Relaxed structures from a DFT study of a free-standing 0.77 nm thick (100) film of Ir (Fm-3m); 4 atomic layers

They can include metastable forms, forms that only their symmetry keeps from distorting, and reference structures, such as a clean host or a free molecule. Many lattices were held, and may come from another functional.

A film (4 Ir atoms), relaxed in PBEsol:
4
Lattice="2.724 0 0 0 2.724 0 0 0 20.8" pbc="T T F"
Ir 1.362 1.362 7.614
Ir 0 0 9.425
Ir 1.362 1.362 11.375
Ir 0 0 13.186

A film (4 Ir atoms), relaxed in r2SCAN:
4
Lattice="2.724 0 0 0 2.724 0 0 0 20.8" pbc="T T F"
Ir 1.362 1.362 7.593
Ir 0 0 9.414
Ir 1.362 1.362 11.386
Ir 0 0 13.207
